Relaxed point defects in CdAlLiMg2S5 (Cc)

Each is one defect in a periodic cell, named by the atoms that it adds and removes. Nearby atoms may have rearranged, and its site needn't be the most stable one. Unless it was free, the lattice is the bulk crystal's, which may come from another functional.

Ag in place of one Cd atom (AgAl8Cd7Li8Mg16S40, charge -1), relaxed in r2SCAN+rVV10:
80
Lattice="-9.8897 -3.4546 -6.4017 9.9155 3.4546 -6.3726 9.9026 -10.3637 0.0146" pbc="T T T"
S 2.073 -0.982 -10.537
S 5.945 -8.077 -10.357
S -2.049 -1.155 -10.352
S 3.815 -4.637 -10.343
S 7.864 -4.624 -10.325
S 5.937 -1.177 -10.335
S 10.049 -8.195 -10.24
S 0.147 -4.723 -10.223
Li 3.996 -9.237 -9.59
Al 11.992 -9.233 -9.607
Al 2.09 -5.779 -9.642
Mg 5.83 -5.815 -9.552
Mg -4.077 -2.348 -9.57
Li 3.986 -2.332 -9.569
Mg 7.858 -2.327 -9.552
Cd 0.059 -2.229 -9.592
Mg 7.861 -9.218 -9.517
Cd 9.967 -5.731 -9.525
S 2.082 -12.856 -7.337
S 11.955 -9.401 -7.345
S 2.057 -5.937 -7.337
S 11.979 -2.465 -7.322
S 3.802 -9.178 -7.159
S -6.092 -5.738 -7.17
S -3.963 -2.298 -7.162
S 7.832 -9.197 -7.13
S -2.052 -5.753 -7.144
S 5.923 -5.731 -7.145
S 13.712 -5.716 -7.147
S 3.804 -2.289 -7.147
S 7.84 -2.295 -7.126
S 5.918 1.176 -7.144
S 0.139 -9.089 -7.036
S 10.048 -5.618 -6.997
S 0.137 -2.181 -7.025
S 10.042 1.277 -7.02
Al -7.813 -4.591 -6.462
Al 2.087 -1.104 -6.472
Cd 0.062 -11.588 -6.429
Li 3.994 -11.486 -6.396
Mg -2.041 -8.056 -6.378
Ag 9.972 -8.123 -6.351
Al 2.079 -8.048 -6.445
Mg 5.844 -8.023 -6.378
Li 13.826 -8.035 -6.388
Cd 0.056 -4.656 -6.402
Mg -4.085 -4.559 -6.373
Li 3.98 -4.583 -6.385
Mg 7.878 -4.618 -6.373
Al 11.968 -4.593 -6.447
Mg 15.721 -4.553 -6.362
Cd 9.958 -1.215 -6.4
Mg -2.057 -1.095 -6.395
Mg 5.805 -1.098 -6.365
Li 13.891 -1.126 -6.367
Mg 7.843 2.327 -6.377
S 2.07 -0.966 -4.154
S 2.039 -7.879 -4.145
S 11.959 -4.42 -4.135
S 3.798 -11.55 -3.974
S 5.906 -8.084 -3.956
S 3.799 -4.634 -3.961
S -2.071 -1.17 -3.957
S 5.93 -1.169 -3.953
S 13.712 -8.089 -3.944
S 7.847 -4.615 -3.938
S 10.039 -8.193 -3.779
S 0.132 -4.725 -3.826
Al 2.079 -5.776 -3.25
Li 3.967 -9.248 -3.198
Mg 7.863 -9.212 -3.212
Al 11.968 -9.213 -3.247
Mg 5.816 -5.813 -3.182
Cd 9.961 -5.737 -3.226
Mg -4.102 -2.352 -3.181
Li 3.974 -2.324 -3.2
Mg 7.849 -2.322 -3.173
Cd 0.059 -2.219 -3.229
S 7.828 -9.201 -0.771
S 5.92 -5.73 -0.769

Ag in place of one Cd atom (AgAl8Cd7Li8Mg16S40, charge +1), relaxed in r2SCAN+rVV10:
80
Lattice="-9.8897 -3.4546 -6.4017 9.9155 3.4546 -6.3726 9.9026 -10.3637 0.0146" pbc="T T T"
S 2.036 -1.024 -10.572
S 10.062 -8.093 -10.437
S 5.937 -1.162 -10.381
S 0.146 -4.803 -10.251
S 3.825 -4.63 -10.336
S 7.846 -4.602 -10.341
S -2.02 -1.205 -10.319
S 6.015 -8.149 -10.168
Al 11.846 -9.272 -9.768
Mg 8.058 -9.255 -9.672
Al 2.108 -5.79 -9.651
Li 3.989 -9.277 -9.562
Mg 5.842 -5.809 -9.585
Cd 9.974 -5.666 -9.636
Cd 0.071 -2.346 -9.61
Li 3.995 -2.312 -9.634
Mg -4.091 -2.322 -9.544
Mg 7.832 -2.316 -9.548
S 11.214 -9.575 -7.45
S 2.147 -12.879 -7.311
S 9.101 -9.447 -7.289
S 2.125 -5.965 -7.344
S 12.04 -2.392 -7.332
S -2.115 -5.76 -7.172
S -6.057 -5.718 -7.199
S 5.944 -5.661 -7.18
S 3.78 -2.093 -7.22
S 3.756 -9.24 -7.132
S 0.087 -9.044 -7.052
S 13.729 -5.668 -7.122
S 10.048 -5.404 -7.115
S 7.796 -2.214 -7.125
S -3.923 -2.14 -7.138
S 5.872 1.226 -7.128
S 0.162 -2.481 -7.032
S 10.035 1.258 -7.031
Cd 0.066 -11.573 -6.648
Al 2.03 -8.066 -6.459
Al -7.811 -4.635 -6.495
Al 12.011 -4.497 -6.451
Li 3.98 -4.443 -6.457
Mg -2.108 -8.043 -6.388
Mg -4.084 -4.468 -6.413
Mg 7.857 -4.508 -6.361
Mg -1.855 -1.266 -6.376
Al 1.943 -1.262 -6.418
Cd 9.97 -1.239 -6.425
Li 13.929 -1.081 -6.353
Li 13.929 -7.887 -6.319
Cd 0.047 -4.921 -6.344
Mg 5.795 -1.021 -6.307
Mg 7.851 2.274 -6.344
Li 3.993 -11.497 -6.234
Mg 5.372 -7.724 -6.233
Mg 15.729 -4.581 -6.207
Ag 9.901 -7.39 -5.795
S 2.09 -7.873 -4.162
S 2.02 -0.998 -4.153
S 12.007 -4.433 -4.141
S 5.956 -8.11 -3.99
S 13.681 -8.104 -3.958
S 3.839 -4.663 -4.022
S -2.079 -1.177 -3.976
S 7.815 -4.628 -3.941
S 5.9 -1.142 -3.913
S 3.741 -11.591 -3.78
S 0.135 -4.765 -3.802
S 10.011 -8.229 -3.55
Al 2.109 -5.764 -3.259
Al 11.99 -9.26 -3.21
Li 3.975 -9.237 -3.16
Cd 9.965 -5.655 -3.232
Mg -4.095 -2.389 -3.157
Li 3.975 -2.364 -3.217
Cd 0.019 -2.274 -3.211
Mg 7.824 -2.326 -3.19
Mg 7.822 -9.283 -3.109
Mg 5.817 -5.836 -3.125
S 7.785 -9.244 -0.69
S 5.897 -5.803 -0.719

Ag in place of one Cd atom (AgAl8Cd7Li8Mg16S40, charge +3), relaxed in r2SCAN+rVV10:
80
Lattice="-9.8897 -3.4546 -6.4017 9.9155 3.4546 -6.3726 9.9026 -10.3637 0.0146" pbc="T T T"
S 2.127 -1.013 -10.552
Mg 7.942 -9.218 -10.542
S 5.824 -8.206 -10.4
S 5.968 -1.147 -10.38
S 10.132 -8.19 -10.287
S 3.759 -4.613 -10.337
S 7.888 -4.598 -10.338
S -2.01 -1.218 -10.297
S 0.124 -4.751 -10.158
Mg 5.817 -5.844 -10.138
Al 12.046 -9.274 -9.656
Cd 9.981 -5.739 -9.667
Al 2.067 -5.756 -9.582
Mg -4.098 -2.35 -9.604
Li 4.043 -2.302 -9.6
Mg 7.865 -2.296 -9.58
Cd 0.137 -2.24 -9.6
Li 3.965 -9.336 -9.483
S 7.819 -7.283 -7.558
S 6.145 -6.02 -7.452
S 11.953 -9.482 -7.39
S 2.179 -12.904 -7.328
S 2.118 -5.96 -7.292
S 11.872 -2.482 -7.312
S 3.859 -2.292 -7.186
S -3.972 -2.241 -7.191
S 3.794 -9.194 -7.076
S 0.102 -9.074 -7.072
S 9.465 -6.055 -7.119
S 13.601 -5.813 -7.146
S -2.084 -5.744 -7.131
S 7.817 -2.277 -7.146
S 5.907 1.199 -7.136
S 0.204 -2.266 -7.029
S 10.083 1.227 -7.014
Cd 0.275 -11.539 -6.491
Al -7.776 -4.642 -6.464
Al 2.129 -1.156 -6.455
Al 2.019 -8.078 -6.433
Li 13.819 -8.145 -6.35
Mg -2.058 -8.025 -6.377
Cd 0.048 -4.75 -6.39
Mg 15.716 -4.73 -6.436
Mg -4.128 -4.537 -6.408
Mg 5.803 -1.06 -6.353
Li 13.789 -1.049 -6.351
Li 4.014 -11.512 -6.327
Cd 9.885 -1.197 -6.293
Mg 7.897 2.148 -6.332
Mg 7.726 -4.457 -6.243
Li 3.557 -4.35 -6.21
Al 12.473 -4.285 -6.203
Mg -1.975 -1.584 -6.235
Ag 10.531 -8.081 -6.05
Mg 5.345 -7.809 -5.937
S 2.097 -1.004 -4.161
S 2.082 -7.923 -4.13
S 11.946 -4.43 -4.056
S 13.683 -8.088 -3.956
S 5.913 -1.171 -3.961
S 3.838 -11.542 -3.946
S 3.876 -4.747 -3.935
S 7.77 -4.626 -3.867
S -2.028 -1.166 -3.907
S 0.17 -4.749 -3.821
S 10.032 -8.248 -3.664
S 5.971 -8.087 -3.705
Al 2.084 -5.818 -3.262
Cd 9.886 -5.777 -3.254
Li 3.947 -9.294 -3.174
Al 12.014 -9.278 -3.216
Mg -4.091 -2.368 -3.159
Li 3.994 -2.35 -3.228
Cd 0.119 -2.259 -3.198
Mg 7.813 -2.288 -3.137
Mg 7.915 -9.291 -3.015
Mg 5.825 -5.804 -2.921
S 3.82 -2.309 -0.825
S 7.948 -9.27 -0.531
S 5.838 -5.805 -0.513

Ag in place of one Cd atom (AgAl8Cd7Li8Mg16S40, charge +2, atomic moments summing to 0.7 μB), relaxed in r2SCAN+rVV10:
80
Lattice="-9.8897 -3.4546 -6.4017 9.9155 3.4546 -6.3726 9.9026 -10.3637 0.0146" pbc="T T T"
Mg 7.947 -9.177 -10.464
S 2.082 -0.976 -10.539
S 5.987 -1.129 -10.384
S 5.83 -8.156 -10.334
S 10.128 -8.122 -10.294
S 7.908 -4.602 -10.334
S -2.027 -1.187 -10.266
S 0.169 -4.764 -10.224
S 3.845 -4.608 -10.243
Mg 5.878 -5.826 -9.846
Li 3.907 -9.329 -9.555
Al 11.992 -9.246 -9.602
Al 2.109 -5.79 -9.622
Cd 10.013 -5.684 -9.562
Mg -4.117 -2.333 -9.586
Cd 0.114 -2.28 -9.615
Li 4.029 -2.258 -9.612
Mg 7.869 -2.299 -9.561
S 7.625 -7.947 -7.534
S 2.103 -12.9 -7.372
S 11.748 -9.406 -7.332
S 6.443 -6.237 -7.293
S 2.135 -5.956 -7.315
S 12.016 -2.464 -7.302
S -2.065 -5.714 -7.153
S -4.01 -2.219 -7.165
S 3.814 -2.206 -7.191
S 3.748 -9.269 -7.129
S 0.126 -9.04 -7.076
S 13.709 -5.779 -7.11
S 7.795 -2.299 -7.129
S 5.874 1.19 -7.108
S 10.098 -5.552 -7.021
S 0.175 -2.27 -7.032
S 10.039 1.229 -6.991
Cd 0.239 -11.493 -6.486
Al -7.82 -4.623 -6.459
Al 2.061 -8.058 -6.424
Li 13.75 -8.091 -6.392
Mg -2.035 -8.005 -6.388
Ag 9.912 -7.968 -6.362
Cd 0.084 -4.762 -6.383
Al 12.041 -4.567 -6.408
Mg 15.677 -4.593 -6.395
Mg -4.125 -4.538 -6.416
Cd 9.96 -1.263 -6.398
Al 2.068 -1.107 -6.444
Li 3.922 -11.558 -6.312
Mg 8.022 -4.528 -6.296
Li 3.638 -4.354 -6.272
Mg 5.797 -1.069 -6.312
Li 13.877 -1.09 -6.287
Mg 7.852 2.187 -6.308
Mg -1.994 -1.614 -6.201
Mg 5.588 -8.239 -6.05
S 2.07 -1.003 -4.151
S 2.105 -7.885 -4.136
S 11.983 -4.43 -4.111
S 13.667 -8.107 -3.976
S 3.859 -4.665 -3.956
S 3.812 -11.56 -3.909
S 7.813 -4.639 -3.916
S 5.925 -1.162 -3.917
S -2.044 -1.135 -3.88
S 9.989 -8.225 -3.802
S 0.168 -4.746 -3.814
S 5.952 -8.124 -3.741
Al 11.951 -9.252 -3.273
Cd 9.962 -5.742 -3.259
Al 2.113 -5.783 -3.231
Cd 0.093 -2.262 -3.179
Li 3.988 -2.337 -3.182
Mg 7.853 -2.314 -3.174
Li 3.941 -9.296 -3.118
Mg -4.097 -2.36 -3.132
Mg 7.912 -9.242 -2.97
Mg 5.821 -5.804 -3.049
S 3.791 -2.305 -0.768
S 5.907 -5.74 -0.641
S 7.908 -9.226 -0.488
